Relaxed structures from a DFT study of Mn on Zr's site in free-standing monolayer 1T-ZrSe2

They can include metastable forms and reference structures, such as a clean host or a free molecule. Learned potentials proposed many of the starting structures, and made any amorphous part.

A slab (MnSe72Zr35, charge +2, net moment 1 μB), relaxed in r2SCAN+rVV10:
108
Lattice="22.7573 0 0 -11.3786 19.7084 0 0 0 19" pbc="T T F"
Se 5.658 1.08 7.932
Se 9.472 1.08 7.932
Se 13.284 1.079 7.931
Se 17.098 1.079 7.93
Se 0 4.37 7.944
Se 3.766 4.355 7.933
Se 7.576 4.371 7.922
Se 11.378 4.371 7.916
Se 15.181 4.37 7.919
Se 18.991 4.355 7.93
Se -1.888 7.654 7.949
Se 5.674 7.657 7.933
Se 9.477 7.663 7.916
Se 13.278 7.662 7.915
Se 17.083 7.658 7.93
Se -3.786 10.949 7.946
Se 3.786 10.948 7.948
Se 7.58 10.959 7.93
Se 11.378 10.956 7.918
Se 15.176 10.959 7.929
Se -5.691 14.24 7.947
Se 5.69 14.24 7.947
Se 9.486 14.263 7.928
Se 13.27 14.263 7.928
Se -7.591 17.519 7.941
Se -3.802 17.512 7.949
Se -0.001 17.508 7.947
Se 3.801 17.511 7.947
Se 7.591 17.519 7.94
Se 1.765 1.017 8.004
Se 20.991 1.018 8.002
Se 1.889 7.654 7.951
Se 0 10.944 7.954
Se -1.897 14.231 7.953
Se 1.896 14.23 7.952
Se 11.379 17.665 8.001
Zr 1.879 3.255 9.511
Zr 5.675 3.273 9.493
Zr 9.478 3.28 9.483
Zr 13.279 3.279 9.481
Zr 17.081 3.274 9.488
Zr 20.877 3.251 9.51
Zr -0.001 6.55 9.521
Zr 3.787 6.556 9.506
Zr 7.582 6.562 9.485
Zr 11.379 6.566 9.478
Zr 15.174 6.563 9.481
Zr 18.97 6.555 9.503
Zr -1.896 9.847 9.52
Zr 1.895 9.846 9.521
Zr 5.69 9.852 9.501
Zr 9.482 9.855 9.482
Zr 13.274 9.855 9.481
Zr 17.067 9.851 9.499
Zr -3.797 13.139 9.518
Zr 0 13.135 9.521
Zr 3.796 13.137 9.518
Zr 7.593 13.148 9.501
Zr 15.164 13.147 9.501
Zr 11.377 13.151 9.485
Zr -5.704 16.43 9.518
Zr -1.902 16.421 9.52
Zr 1.899 16.422 9.517
Zr 5.7 16.427 9.519
Zr 13.257 16.449 9.506
Zr 9.499 16.452 9.506
Mn -11.379 19.705 9.509
Zr -7.621 19.706 9.508
Zr -3.806 19.705 9.505
Zr 0 19.705 9.501
Zr 3.807 19.705 9.503
Zr 7.62 19.705 9.505
Se 0 2.036 11.014
Se 9.483 5.471 11.049
Se 13.275 5.471 11.047
Se 11.379 8.756 11.047
Se -9.612 18.684 11.013
Se 9.61 18.684 11.013
Se 3.79 2.184 11.074
Se 7.58 2.19 11.059
Se 11.379 2.193 11.054
Se 15.178 2.19 11.056
Se 18.967 2.184 11.071
Se -1.893 5.442 11.081
Se 1.892 5.442 11.083
Se 5.69 5.464 11.059
Se 17.067 5.463 11.056
Se -3.799 8.744 11.072
Se 0 8.748 11.085
Se 3.798 8.744 11.074
Se 7.592 8.753 11.055
Se 15.165 8.752 11.053
Se -5.703 12.042 11.07
Se -1.9 12.039 11.085
Se 1.9 12.039 11.085
Se 5.703 12.042 11.071
Se 9.489 12.045 11.055
Se 13.268 12.044 11.054
Se -7.61 15.343 11.078
Se -3.8 15.329 11.083
Se 0 15.329 11.085
Se 3.799 15.329 11.083
Se 7.609 15.343 11.077
Se 11.379 15.329 11.069
Se -5.717 18.62 11.08
Se -1.905 18.62 11.072
Se 1.904 18.62 11.071
Se 5.716 18.621 11.078

A slab (MnSe72Zr35, charge +1, net moment 2 μB), relaxed in r2SCAN+rVV10:
108
Lattice="22.7573 0 0 -11.3786 19.7084 0 0 0 19" pbc="T T F"
Se 5.661 1.089 7.935
Se 9.472 1.093 7.941
Se 13.282 1.093 7.936
Se 17.097 1.09 7.926
Se 0.002 4.374 7.938
Se 3.773 4.359 7.936
Se 7.582 4.377 7.94
Se 11.378 4.379 7.942
Se 15.175 4.379 7.936
Se 18.987 4.361 7.931
Se -1.892 7.655 7.943
Se 1.893 7.654 7.943
Se 5.682 7.658 7.94
Se 9.482 7.664 7.94
Se 13.276 7.665 7.941
Se 17.076 7.66 7.941
Se -3.793 10.949 7.939
Se 0 10.945 7.934
Se 3.793 10.948 7.934
Se 7.587 10.957 7.934
Se 11.38 10.953 7.934
Se 15.172 10.959 7.94
Se -5.695 14.244 7.942
Se -1.9 14.237 7.933
Se 1.899 14.236 7.929
Se 5.696 14.242 7.932
Se 9.491 14.263 7.924
Se 13.27 14.264 7.929
Se -7.59 17.524 7.937
Se -3.804 17.522 7.942
Se -0.001 17.521 7.934
Se 3.803 17.522 7.932
Se 7.594 17.524 7.927
Se 1.77 1.022 8
Se 20.992 1.023 7.995
Se 11.381 17.67 7.995
Mn 0.001 0.001 9.499
Zr 3.758 0.001 9.505
Zr 7.573 0.001 9.505
Zr 11.38 0.001 9.501
Zr 15.186 0.001 9.495
Zr 19.001 0.002 9.493
Zr -1.878 3.255 9.5
Zr 1.878 3.254 9.506
Zr 5.675 3.277 9.499
Zr 9.478 3.285 9.505
Zr 13.279 3.284 9.501
Zr 17.082 3.278 9.491
Zr -3.785 6.558 9.504
Zr 0 6.555 9.513
Zr 3.787 6.558 9.505
Zr 7.582 6.567 9.503
Zr 11.379 6.571 9.507
Zr 15.175 6.568 9.503
Zr -5.688 9.855 9.504
Zr -1.895 9.851 9.503
Zr 1.897 9.85 9.501
Zr 5.689 9.855 9.499
Zr 9.483 9.859 9.499
Zr 13.274 9.86 9.502
Zr -3.796 13.143 9.503
Zr 0.001 13.139 9.494
Zr 3.797 13.143 9.495
Zr -7.591 13.151 9.502
Zr 7.593 13.151 9.494
Zr 11.379 13.156 9.489
Zr -5.703 16.433 9.511
Zr -1.901 16.426 9.501
Zr 1.901 16.426 9.495
Zr 5.703 16.433 9.5
Zr -9.5 16.454 9.499
Zr 9.499 16.455 9.494
Se -0.001 2.04 11.004
Se -9.614 18.688 11.003
Se 9.61 18.688 10.998
Se 3.787 2.186 11.072
Se 7.576 2.189 11.067
Se 11.38 2.189 11.067
Se 15.183 2.187 11.06
Se 18.971 2.185 11.063
Se -1.889 5.445 11.074
Se 1.89 5.447 11.076
Se 5.684 5.469 11.067
Se 9.48 5.474 11.071
Se 13.278 5.473 11.07
Se 17.075 5.465 11.063
Se -3.791 8.751 11.067
Se 0.001 8.756 11.069
Se 3.793 8.753 11.065
Se 7.586 8.762 11.065
Se 11.378 8.765 11.068
Se 15.172 8.76 11.068
Se -1.895 12.046 11.063
Se 1.899 12.046 11.06
Se -5.696 12.051 11.066
Se 5.698 12.052 11.059
Se 9.485 12.056 11.058
Se 13.27 12.055 11.062
Se -3.795 15.332 11.067
Se 0.003 15.331 11.059
Se 3.799 15.333 11.059
Se 11.377 15.337 11.063
Se -7.608 15.351 11.072
Se 7.607 15.351 11.063
Se -5.718 18.622 11.075
Se -1.903 18.617 11.065
Se 1.907 18.617 11.06
Se 5.719 18.621 11.064

A slab (MnSe72Zr35, charge +1, net moment 4 μB), relaxed in r2SCAN+rVV10:
108
Lattice="22.7573 0 0 -11.3786 19.7084 0 0 0 19" pbc="T T F"
Se 5.663 1.083 7.929
Se 9.473 1.084 7.936
Se 13.282 1.084 7.931
Se 17.095 1.081 7.918
Se 0.004 4.377 7.925
Se 3.773 4.362 7.923
Se 7.581 4.378 7.924
Se 11.377 4.378 7.92
Se 15.176 4.377 7.913
Se 18.989 4.362 7.913
Se -1.888 7.664 7.937
Se 1.893 7.664 7.941
Se 5.679 7.666 7.934
Se 9.479 7.67 7.925
Se 13.276 7.67 7.92
Se 17.079 7.667 7.925
Se -3.788 10.957 7.947
Se 7.583 10.963 7.94
Se 11.378 10.96 7.93
Se 15.174 10.966 7.936
Se 9.488 14.263 7.935
Se 13.27 14.265 7.936
Se -7.587 17.518 7.944
Se 3.8 17.513 7.948
Se 7.591 17.516 7.937
Se 1.77 1.018 7.994
Se 20.991 1.018 7.988
Se 0.002 10.953 7.952
Se 3.791 10.955 7.951
Se -5.691 14.243 7.956
Se -1.897 14.237 7.958
Se 1.898 14.235 7.957
Se 5.691 14.241 7.953
Se -3.8 17.515 7.955
Se 0 17.512 7.953
Se 11.38 17.665 8.002
Mn 0 0.001 9.496
Zr 3.756 0 9.502
Zr 7.573 0.001 9.507
Zr 11.379 0.001 9.504
Zr 15.186 0.002 9.497
Zr 19 0.003 9.49
Zr -1.878 3.253 9.486
Zr 1.876 3.255 9.491
Zr 5.673 3.275 9.484
Zr 9.477 3.285 9.487
Zr 13.279 3.284 9.481
Zr 17.082 3.28 9.471
Zr -3.784 6.558 9.486
Zr 0.001 6.555 9.504
Zr 3.787 6.557 9.497
Zr 7.582 6.566 9.488
Zr 11.379 6.57 9.484
Zr 15.175 6.568 9.477
Zr 1.897 9.85 9.515
Zr -5.688 9.855 9.498
Zr -1.895 9.852 9.512
Zr 5.69 9.855 9.506
Zr 9.483 9.859 9.493
Zr 13.275 9.86 9.49
Zr -3.796 13.144 9.523
Zr 0.001 13.139 9.524
Zr 3.798 13.143 9.523
Zr -7.591 13.151 9.509
Zr 7.594 13.152 9.508
Zr 11.378 13.156 9.495
Zr -5.704 16.434 9.523
Zr -1.901 16.425 9.526
Zr 1.9 16.426 9.522
Zr 5.702 16.434 9.517
Zr -9.5 16.452 9.509
Zr 9.497 16.457 9.507
Se -0.001 2.047 10.994
Se 15.184 2.197 11.046
Se 13.279 5.475 11.046
Se 17.072 5.465 11.042
Se -9.614 18.693 11.002
Se 9.61 18.694 10.999
Se 3.788 2.192 11.06
Se 7.578 2.196 11.057
Se 11.382 2.199 11.054
Se 18.969 2.191 11.05
Se -1.892 5.445 11.059
Se 1.89 5.444 11.065
Se 5.686 5.468 11.053
Se 9.483 5.475 11.052
Se -3.796 8.743 11.062
Se -0.001 8.748 11.073
Se 3.796 8.745 11.069
Se 7.591 8.756 11.06
Se 11.381 8.758 11.055
Se 15.17 8.753 11.053
Se -5.701 12.044 11.073
Se -1.899 12.039 11.083
Se 1.9 12.04 11.084
Se 5.703 12.047 11.076
Se 9.489 12.049 11.063
Se 13.27 12.047 11.062
Se -7.61 15.349 11.082
Se -3.799 15.333 11.087
Se 0.002 15.333 11.087
Se 3.802 15.335 11.084
Se 11.379 15.334 11.071
Se 7.61 15.351 11.079
Se -5.719 18.628 11.079
Se -1.904 18.627 11.075
Se 1.908 18.627 11.07
Se 5.72 18.63 11.07

A slab (MnSe72Zr35, net moment 3 μB), relaxed in r2SCAN+rVV10:
108
Lattice="22.7573 0 0 -11.3786 19.7084 0 0 0 19" pbc="T T F"
Se 5.661 1.085 7.927
Se 9.474 1.086 7.934
Se 13.283 1.087 7.934
Se 17.096 1.084 7.927
Se 0 4.376 7.936
Se 3.77 4.36 7.927
Se 7.581 4.376 7.925
Se 11.379 4.376 7.925
Se 15.177 4.376 7.924
Se 18.988 4.36 7.927
Se -1.89 7.659 7.945
Se 1.89 7.659 7.945
Se 5.678 7.662 7.934
Se 9.48 7.667 7.925
Se 13.278 7.666 7.926
Se 17.079 7.662 7.933
Se 0 10.949 7.949
Se -3.788 10.952 7.945
Se 3.789 10.951 7.945
Se 7.583 10.96 7.934
Se 11.379 10.956 7.926
Se 15.174 10.961 7.935
Se -5.692 14.24 7.946
Se -1.897 14.235 7.949
Se 1.897 14.234 7.949
Se 5.691 14.242 7.945
Se 9.488 14.264 7.929
Se 13.27 14.264 7.929
Se -7.588 17.52 7.937
Se -3.8 17.517 7.946
Se 0 17.514 7.946
Se 3.801 17.516 7.945
Se 7.59 17.519 7.937
Se 1.769 1.02 7.997
Se 20.988 1.022 7.997
Se 11.379 17.666 8
Mn 0 0 9.497
Zr 3.756 -0.001 9.499
Zr 7.572 0 9.5
Zr 11.379 0 9.5
Zr 15.186 0.001 9.499
Zr 19.001 0.002 9.498
Zr -1.879 3.251 9.5
Zr 1.875 3.253 9.497
Zr 5.672 3.275 9.485
Zr 9.476 3.284 9.487
Zr 13.278 3.283 9.488
Zr 17.08 3.279 9.483
Zr -3.785 6.556 9.497
Zr 0 6.554 9.513
Zr 3.786 6.556 9.499
Zr 7.582 6.565 9.487
Zr 11.379 6.57 9.486
Zr 15.175 6.568 9.488
Zr -1.896 9.85 9.512
Zr 1.896 9.849 9.511
Zr -5.689 9.853 9.499
Zr 5.689 9.854 9.5
Zr 9.483 9.858 9.489
Zr 13.274 9.86 9.489
Zr -3.796 13.143 9.513
Zr 0.001 13.138 9.515
Zr 3.797 13.142 9.512
Zr -7.591 13.151 9.502
Zr 7.594 13.151 9.497
Zr 11.378 13.156 9.486
Zr -5.704 16.433 9.511
Zr -1.901 16.425 9.513
Zr 1.9 16.425 9.513
Zr 5.702 16.433 9.512
Zr 9.497 16.457 9.503
Zr 13.256 16.452 9.5
Se 0.001 2.043 10.999
Se -9.611 18.689 10.998
Se 9.61 18.689 10.999
Se 3.79 2.188 11.06
Se 7.578 2.192 11.053
Se 11.379 2.195 11.055
Se 15.181 2.193 11.053
Se 18.968 2.188 11.06
Se -1.892 5.446 11.069
Se 1.891 5.444 11.07
Se 5.687 5.467 11.053
Se 9.481 5.474 11.051
Se 13.276 5.474 11.051
Se 17.071 5.466 11.052
Se -3.796 8.747 11.065
Se 3.796 8.747 11.065
Se 0.001 8.752 11.074
Se 7.59 8.757 11.055
Se 11.379 8.76 11.052
Se 15.168 8.756 11.055
Se -5.701 12.047 11.066
Se -1.899 12.042 11.075
Se 1.9 12.042 11.075
Se 5.702 12.047 11.065
Se 13.269 12.049 11.054
Se 9.487 12.05 11.054
Se -7.608 15.349 11.071
Se -3.799 15.333 11.074
Se 0 15.332 11.076
Se 3.8 15.332 11.074
Se 7.608 15.348 11.071
Se 11.38 15.332 11.062
Se -5.718 18.623 11.07
Se -1.905 18.623 11.066
Se 1.905 18.623 11.065
Se 5.718 18.624 11.07

A slab (MnSe72Zr35, net moment 5 μB), relaxed in r2SCAN+rVV10:
108
Lattice="22.7573 0 0 -11.3786 19.7084 0 0 0 19" pbc="T T F"
Se 17.021 1.098 7.83
Se 20.843 1.105 7.787
Se 18.938 4.418 7.828
Se 13.254 1.085 7.906
Se 3.784 4.349 7.944
Se 0.044 4.382 7.876
Se 7.565 4.367 7.94
Se 11.352 4.382 7.908
Se 15.14 4.398 7.862
Se -1.885 7.675 7.913
Se 1.899 7.663 7.933
Se 5.674 7.663 7.936
Se 9.466 7.674 7.922
Se 13.26 7.686 7.906
Se 17.067 7.688 7.902
Se 0.006 10.954 7.949
Se 3.79 10.952 7.944
Se 7.58 10.965 7.937
Se 11.379 10.974 7.938
Se 15.173 10.976 7.948
Se 5.693 14.234 7.936
Se 9.503 14.258 7.945
Se 3.79 17.505 7.917
Se 7.605 17.48 7.879
Se 1.837 0.99 8.038
Se 5.639 1.049 8.012
Se 9.46 1.08 7.951
Se -3.787 10.968 7.951
Se -1.898 14.236 7.979
Se 1.897 14.229 7.951
Se -5.683 14.258 8.002
Se 13.29 14.302 8.01
Se -3.809 17.503 8.004
Se -0.012 17.506 7.955
Se 11.44 17.623 8.039
Se -7.584 17.519 8.067
Zr 19.012 0.042 9.316
Zr 20.851 3.222 9.314
Zr 13.269 3.283 9.447
Zr 17.064 3.288 9.386
Zr 15.171 6.576 9.445
Mn -0.001 0.001 9.5
Zr 7.566 0.003 9.543
Zr 11.379 0 9.501
Zr 15.192 -0.001 9.461
Zr 1.843 3.194 9.499
Zr 5.657 3.261 9.513
Zr 9.467 3.283 9.496
Zr -0.004 6.531 9.488
Zr 3.773 6.534 9.501
Zr -3.78 6.553 9.456
Zr 7.57 6.565 9.488
Zr 11.372 6.574 9.471
Zr -1.891 9.841 9.502
Zr 1.901 9.839 9.512
Zr -5.689 9.854 9.496
Zr 5.689 9.855 9.502
Zr 9.479 9.87 9.488
Zr 13.271 9.869 9.493
Zr 0.008 13.135 9.527
Zr 3.809 13.144 9.515
Zr -7.596 13.156 9.539
Zr 7.607 13.175 9.503
Zr 11.383 13.178 9.511
Zr 1.911 16.426 9.506
Zr 5.721 16.448 9.491
Zr 9.534 16.516 9.501
Zr -3.791 13.135 9.55
Zr -5.687 16.424 9.612
Zr -1.892 16.426 9.553
Zr -9.473 16.484 9.685
Zr -7.635 19.669 9.687
Se 18.964 2.191 10.934
Se -0.062 2.085 10.961
Se 11.392 2.204 11.047
Se 15.189 2.208 10.996
Se -1.912 5.409 10.988
Se 9.483 5.481 11.05
Se 13.278 5.474 11.019
Se 17.062 5.453 10.994
Se -3.794 8.734 11.046
Se 15.167 8.742 11.043
Se 11.375 8.756 11.049
Se 5.74 18.661 10.991
Se 9.543 18.721 10.962
Se 3.774 2.229 11.124
Se 7.59 2.205 11.086
Se 1.874 5.451 11.056
Se 5.687 5.476 11.067
Se -0.001 8.735 11.06
Se 3.798 8.745 11.065
Se 7.591 8.758 11.058
Se -5.688 12.021 11.092
Se -1.882 12.023 11.09
Se 1.911 12.035 11.078
Se 5.705 12.047 11.067
Se 9.482 12.046 11.068
Se 13.266 12.033 11.083
Se -3.76 15.31 11.136
Se 0.026 15.326 11.092
Se 3.814 15.342 11.063
Se 11.337 15.326 11.123
Se 7.597 15.361 11.059
Se -1.875 18.624 11.096
Se 1.919 18.629 11.051
Se -7.559 15.29 11.17
Se -9.466 18.604 11.213
Se -5.643 18.61 11.172

A slab (MnSe72Zr35, net moment 3 μB), relaxed in HSE06:
108
Lattice="22.7534 0 0 -11.3767 19.705 0 0 0 19" pbc="T T F"
Se 5.665 1.086 7.935
Se 9.473 1.086 7.938
Se 13.279 1.086 7.938
Se 17.089 1.085 7.934
Se 0.001 4.377 7.944
Se 3.773 4.363 7.935
Se 7.58 4.376 7.929
Se 11.377 4.375 7.928
Se 15.173 4.376 7.928
Se 18.982 4.363 7.933
Se -1.889 7.658 7.949
Se 1.891 7.659 7.95
Se 5.678 7.661 7.937
Se 9.477 7.665 7.927
Se 13.276 7.664 7.926
Se 17.075 7.661 7.936
Se -3.787 10.95 7.947
Se 3.789 10.95 7.948
Se 7.581 10.958 7.936
Se 11.377 10.952 7.928
Se 15.173 10.958 7.936
Se -5.689 14.238 7.95
Se 9.485 14.257 7.934
Se 13.269 14.257 7.934
Se -7.585 17.516 7.944
Se 0 17.511 7.95
Se 7.587 17.515 7.945
Se 1.788 1.031 7.996
Se 20.963 1.033 7.993
Se 0.001 10.947 7.951
Se -1.896 14.232 7.952
Se 1.897 14.232 7.952
Se 5.689 14.239 7.95
Se -3.798 17.514 7.951
Se 3.799 17.513 7.951
Se 11.376 17.641 7.997
Mn -0.001 0 9.501
Zr 3.762 -0.001 9.504
Zr 7.574 0 9.503
Zr 11.377 0 9.502
Zr 15.181 0.001 9.502
Zr 18.992 0.002 9.503
Zr -1.88 3.255 9.504
Zr 1.877 3.258 9.504
Zr 5.674 3.276 9.489
Zr 9.475 3.284 9.488
Zr 13.275 3.283 9.489
Zr 17.075 3.279 9.486
Zr -3.786 6.557 9.499
Zr 0.001 6.555 9.516
Zr 3.787 6.558 9.501
Zr 7.581 6.565 9.488
Zr 11.377 6.568 9.484
Zr 15.172 6.567 9.487
Zr -1.896 9.849 9.511
Zr 1.895 9.849 9.512
Zr -5.687 9.851 9.498
Zr 5.688 9.853 9.5
Zr 9.481 9.855 9.488
Zr 13.272 9.857 9.487
Zr -7.588 13.145 9.501
Zr -3.794 13.14 9.511
Zr 0.001 13.136 9.515
Zr 3.796 13.14 9.513
Zr 7.591 13.146 9.499
Zr 11.376 13.15 9.488
Zr -5.701 16.429 9.514
Zr -1.9 16.421 9.514
Zr 1.899 16.422 9.514
Zr 5.699 16.428 9.516
Zr 9.492 16.448 9.507
Zr 13.257 16.444 9.504
Se 0 2.065 11.011
Se 9.48 5.474 11.048
Se 13.273 5.474 11.048
Se 11.377 8.758 11.047
Se -9.591 18.673 11.009
Se 9.589 18.673 11.01
Se 3.793 2.189 11.061
Se 7.579 2.192 11.053
Se 11.377 2.194 11.053
Se 15.175 2.193 11.052
Se 18.961 2.189 11.06
Se -1.893 5.451 11.069
Se 1.893 5.45 11.07
Se 5.688 5.468 11.052
Se 17.066 5.468 11.051
Se -3.796 8.748 11.062
Se 3.796 8.748 11.063
Se 0 8.753 11.072
Se 7.589 8.756 11.052
Se 15.166 8.755 11.051
Se -5.698 12.044 11.063
Se -1.899 12.04 11.072
Se 1.899 12.04 11.073
Se 5.699 12.044 11.064
Se 9.485 12.045 11.052
Se 13.268 12.044 11.051
Se -7.602 15.342 11.071
Se -3.796 15.328 11.072
Se 0 15.329 11.074
Se 3.797 15.328 11.074
Se 7.603 15.34 11.071
Se 11.378 15.324 11.062
Se -5.712 18.618 11.071
Se -1.903 18.618 11.065
Se 1.903 18.618 11.065
Se 5.711 18.619 11.071

A slab (MnSe72Zr35, net moment 5 μB), relaxed in HSE06:
108
Lattice="22.7534 0 0 -11.3767 19.705 0 0 0 19" pbc="T T F"
Se 17.005 1.105 7.839
Se 20.802 1.127 7.768
Se 18.922 4.427 7.837
Se 13.25 1.089 7.917
Se 0.042 4.383 7.881
Se 3.784 4.351 7.95
Se 7.563 4.368 7.944
Se 11.35 4.384 7.916
Se 15.131 4.401 7.874
Se -1.888 7.675 7.922
Se 1.898 7.663 7.941
Se 5.672 7.664 7.943
Se 9.464 7.674 7.928
Se 13.255 7.685 7.914
Se 17.06 7.687 7.912
Se 7.577 10.964 7.943
Se 11.375 10.974 7.942
Se 15.17 10.971 7.949
Se 5.69 14.232 7.944
Se 9.5 14.256 7.949
Se 3.788 17.505 7.926
Se 7.602 17.478 7.883
Se 1.854 0.995 8.035
Se 5.641 1.05 8.014
Se 9.463 1.084 7.954
Se -3.785 10.963 7.954
Se 0.007 10.951 7.958
Se 3.788 10.951 7.953
Se -1.894 14.233 7.98
Se 1.898 14.228 7.96
Se -5.68 14.254 7.997
Se 13.288 14.298 8.012
Se -3.805 17.5 7.999
Se -0.008 17.505 7.959
Se 11.443 17.606 8.037
Se -7.582 17.516 8.066
Zr 19.006 0.048 9.313
Zr 20.837 3.225 9.308
Zr 17.054 3.29 9.397
Mn 0 0.003 9.5
Zr 7.566 0.002 9.535
Zr 11.377 0.001 9.505
Zr 15.188 0 9.47
Zr 1.841 3.19 9.5
Zr 5.657 3.26 9.515
Zr 9.465 3.284 9.497
Zr 13.264 3.284 9.457
Zr -0.006 6.53 9.489
Zr 3.769 6.529 9.505
Zr -3.781 6.555 9.468
Zr 7.567 6.565 9.49
Zr 11.368 6.575 9.477
Zr 15.167 6.578 9.454
Zr -1.889 9.841 9.508
Zr 1.901 9.837 9.521
Zr -5.689 9.854 9.498
Zr 5.687 9.852 9.506
Zr 9.475 9.87 9.489
Zr 13.267 9.869 9.493
Zr -3.79 13.13 9.546
Zr 0.009 13.134 9.53
Zr 3.81 13.142 9.522
Zr -7.594 13.155 9.532
Zr 7.606 13.174 9.506
Zr 11.383 13.178 9.513
Zr -1.889 16.424 9.548
Zr 1.911 16.423 9.513
Zr 5.719 16.448 9.493
Zr 9.533 16.514 9.502
Zr -5.681 16.418 9.604
Zr -9.464 16.484 9.687
Zr -7.629 19.66 9.69
Se 18.96 2.193 10.933
Se -0.068 2.103 10.965
Se 11.387 2.204 11.05
Se 15.184 2.21 11.005
Se -1.913 5.409 10.988
Se 13.273 5.476 11.024
Se 17.056 5.455 11.001
Se -3.794 8.737 11.05
Se 15.164 8.746 11.045
Se 11.373 8.758 11.048
Se 5.738 18.66 10.992
Se 9.525 18.716 10.965
Se 3.773 2.228 11.121
Se 7.589 2.202 11.082
Se 1.874 5.451 11.056
Se 5.686 5.474 11.066
Se 9.48 5.481 11.05
Se -0.001 8.734 11.063
Se 3.799 8.744 11.068
Se 7.59 8.757 11.058
Se -5.683 12.02 11.086
Se -1.881 12.023 11.089
Se 1.911 12.034 11.082
Se 5.706 12.046 11.069
Se 9.481 12.046 11.066
Se 13.267 12.034 11.079
Se -3.756 15.306 11.127
Se 0.025 15.324 11.092
Se 3.815 15.341 11.066
Se 11.337 15.325 11.12
Se 7.597 15.36 11.058
Se -1.874 18.619 11.09
Se 1.916 18.625 11.055
Se -7.547 15.281 11.162
Se -9.425 18.58 11.232
Se -5.629 18.601 11.164

A slab (MnSe72Zr35, charge -1, net moment 4 μB), relaxed in r2SCAN+rVV10:
108
Lattice="22.7573 0 0 -11.3786 19.7084 0 0 0 19" pbc="T T F"
Se 17.021 1.097 7.838
Se 20.844 1.104 7.79
Se 18.939 4.419 7.838
Se 9.463 1.08 7.946
Se 13.257 1.083 7.91
Se 0.042 4.385 7.881
Se 3.782 4.351 7.941
Se 7.567 4.367 7.933
Se 11.356 4.381 7.907
Se 15.143 4.396 7.867
Se -1.885 7.674 7.924
Se 1.896 7.663 7.939
Se 5.673 7.663 7.935
Se 9.468 7.673 7.918
Se 13.263 7.683 7.907
Se 17.069 7.687 7.91
Se 3.788 10.953 7.949
Se 7.579 10.965 7.936
Se 11.381 10.972 7.934
Se 15.175 10.974 7.947
Se 5.691 14.235 7.941
Se 9.502 14.258 7.943
Se 3.791 17.504 7.925
Se 7.603 17.48 7.884
Se 1.836 0.99 8.035
Se 5.638 1.048 8.003
Se -3.785 10.965 7.956
Se 0.005 10.952 7.958
Se -1.897 14.234 7.982
Se 1.897 14.228 7.958
Se -5.681 14.255 7.998
Se 13.29 14.303 8.005
Se -3.807 17.5 7.998
Se -0.009 17.504 7.957
Se 11.438 17.623 8.038
Se -7.585 17.518 8.061
Zr 19.014 0.043 9.32
Zr 20.853 3.22 9.318
Zr 13.27 3.282 9.449
Zr 17.066 3.289 9.396
Zr 15.171 6.576 9.449
Mn 0.002 -0.001 9.501
Zr 7.565 0.003 9.531
Zr 11.379 0 9.5
Zr 15.192 -0.002 9.469
Zr 1.843 3.193 9.497
Zr 5.657 3.261 9.502
Zr 9.467 3.283 9.489
Zr -0.003 6.532 9.498
Zr 3.772 6.533 9.5
Zr -3.779 6.554 9.467
Zr 7.57 6.565 9.482
Zr 11.372 6.574 9.468
Zr -1.892 9.842 9.51
Zr 1.901 9.839 9.519
Zr -5.69 9.854 9.499
Zr 5.69 9.855 9.501
Zr 9.478 9.87 9.482
Zr 13.27 9.869 9.49
Zr 0.007 13.136 9.534
Zr 3.809 13.143 9.52
Zr -7.598 13.157 9.532
Zr 7.608 13.176 9.501
Zr 11.382 13.178 9.504
Zr 1.909 16.426 9.511
Zr 5.718 16.447 9.499
Zr 9.532 16.519 9.502
Zr -3.793 13.135 9.551
Zr -5.69 16.425 9.603
Zr -1.894 16.427 9.551
Zr -9.476 16.487 9.68
Zr -7.639 19.669 9.678
Se 18.965 2.19 10.938
Se -0.059 2.085 10.962
Se 11.389 2.204 11.043
Se 15.186 2.209 11.001
Se -1.912 5.407 10.995
Se 9.482 5.48 11.043
Se 13.276 5.475 11.018
Se 17.06 5.453 11.001
Se 15.165 8.743 11.044
Se 11.373 8.756 11.044
Se 5.74 18.662 10.997
Se 9.543 18.718 10.964
Se 3.777 2.227 11.116
Se 7.588 2.204 11.075
Se 1.876 5.449 11.058
Se 5.688 5.473 11.06
Se -3.797 8.735 11.053
Se -0.002 8.736 11.067
Se 3.799 8.744 11.066
Se 7.591 8.756 11.053
Se -5.691 12.023 11.09
Se -1.885 12.025 11.094
Se 1.91 12.036 11.083
Se 5.706 12.046 11.067
Se 9.483 12.046 11.062
Se 13.265 12.034 11.076
Se -3.764 15.313 11.132
Se 0.023 15.328 11.094
Se 3.812 15.342 11.069
Se 11.339 15.324 11.118
Se 7.598 15.359 11.06
Se -1.879 18.626 11.09
Se 1.915 18.629 11.054
Se -7.56 15.29 11.162
Se -9.465 18.604 11.21
Se -5.643 18.611 11.161
